Relaxed structures: Cm InGa3N4(010) [wurtzite (11-20)] on P63mc InN(10-10)

1 cell of InGa3N4(010) on 3 of InN(10-10), with [001] along [0001]; the film is strained by +0.9% and −0.5% in the plane and −0.1% along its normal. The learned potential PET-MAD placed the film on the substrate, for up to three pairs of terminations. DFT then relaxed up to 6 Å on each side of the interface, with the rest of the substrate held and the rest of the film rigid, and the same atoms of each slab alone.

The strained slab of Cm InGa3N4(010) [wurtzite (11-20)] alone (42 Ga, 14 In and 56 N atoms), relaxed in r2SCAN+rVV10:
112
Lattice="0 5.723 0 -10.6212 0 0 0 0 34.56" pbc="T T F"
N -0.586 4 6.521
In -6.722 0.045 6.648
N -5.923 3.858 6.694
N -8.758 0.162 6.755
N -3.272 0.037 6.873
Ga -1.43 5.596 6.945
Ga -4.138 4.118 7.035
Ga -9.431 4.171 6.986
N -5.902 1.207 8.213
In -1.329 2.938 8.188
N -0.656 0.952 8.338
Ga -9.323 1.101 8.318
Ga -3.973 1.09 8.329
N -8.647 2.983 8.333
Ga -6.64 2.988 8.263
N -3.439 2.955 8.389
In -6.644 0.144 9.909
N -6.007 3.833 9.947
N -0.597 4.024 9.897
N -8.773 0.141 9.974
N -3.351 0.095 9.985
Ga -1.342 0.079 9.97
Ga -4.05 3.932 9.995
Ga -9.286 3.96 9.986
N -0.698 0.974 11.575
Ga -9.366 1.063 11.576
Ga -3.962 1.072 11.576
N -5.889 1.194 11.575
N -8.651 2.954 11.576
Ga -6.651 2.963 11.575
N -3.475 2.989 11.576
In -1.348 2.991 11.575
N -8.786 0.127 13.206
In -6.658 0.129 13.205
N -3.341 0.092 13.206
Ga -1.34 0.102 13.205
N -6.009 3.836 13.205
Ga -9.272 3.934 13.206
Ga -4.055 3.925 13.206
N -0.579 4.056 13.205
N -0.698 0.974 14.835
Ga -9.366 1.063 14.836
Ga -3.962 1.072 14.836
N -5.889 1.194 14.835
N -8.651 2.954 14.836
Ga -6.651 2.963 14.835
N -3.475 2.989 14.836
In -1.348 2.991 14.835
N -8.786 0.127 16.466
In -6.658 0.129 16.465
N -3.341 0.092 16.466
Ga -1.34 0.102 16.465
N -6.009 3.836 16.465
Ga -9.272 3.934 16.465
Ga -4.055 3.925 16.466
N -0.579 4.056 16.465
N -0.698 0.974 18.095
Ga -9.366 1.063 18.096
Ga -3.962 1.072 18.095
N -5.889 1.194 18.095
N -8.651 2.954 18.096
Ga -6.651 2.963 18.095
N -3.475 2.989 18.096
In -1.348 2.991 18.095
N -8.786 0.127 19.726
In -6.658 0.129 19.724
N -3.341 0.092 19.725
Ga -1.34 0.102 19.725
N -6.009 3.836 19.724
Ga -9.272 3.934 19.725
Ga -4.055 3.925 19.725
N -0.579 4.056 19.725
N -0.698 0.974 21.354
Ga -9.366 1.063 21.355
Ga -3.962 1.072 21.355
N -5.889 1.194 21.354
N -8.651 2.954 21.355
Ga -6.651 2.963 21.355
N -3.475 2.989 21.355
In -1.348 2.991 21.354
N -8.786 0.127 22.985
In -6.658 0.129 22.984
N -3.341 0.092 22.985
Ga -1.34 0.102 22.984
N -6.009 3.836 22.984
Ga -9.272 3.934 22.985
Ga -4.055 3.925 22.985
N -0.579 4.056 22.984
N -0.699 0.97 24.62
Ga -9.362 1.073 24.565
Ga -3.974 1.096 24.574
Ga -6.654 2.941 24.587
N -8.662 2.956 24.58
N -3.467 3.003 24.596
In -1.336 3.003 24.64
N -5.907 1.16 24.66
N -8.753 0.097 26.173
N -3.337 0.126 26.239
N -5.969 3.812 26.223
Ga -9.279 3.951 26.229
Ga -4.015 3.962 26.249
Ga -1.327 0.122 26.301
N -0.59 4.062 26.337
In -6.64 0.076 26.366
Ga -9.437 1.257 27.534
Ga -4.118 1.309 27.583
Ga -6.738 2.732 27.611
N -8.576 2.903 27.692
N -3.449 3.028 27.821
N -0.6 0.978 27.88
In -1.417 2.881 27.881
N -5.898 1.133 28.032
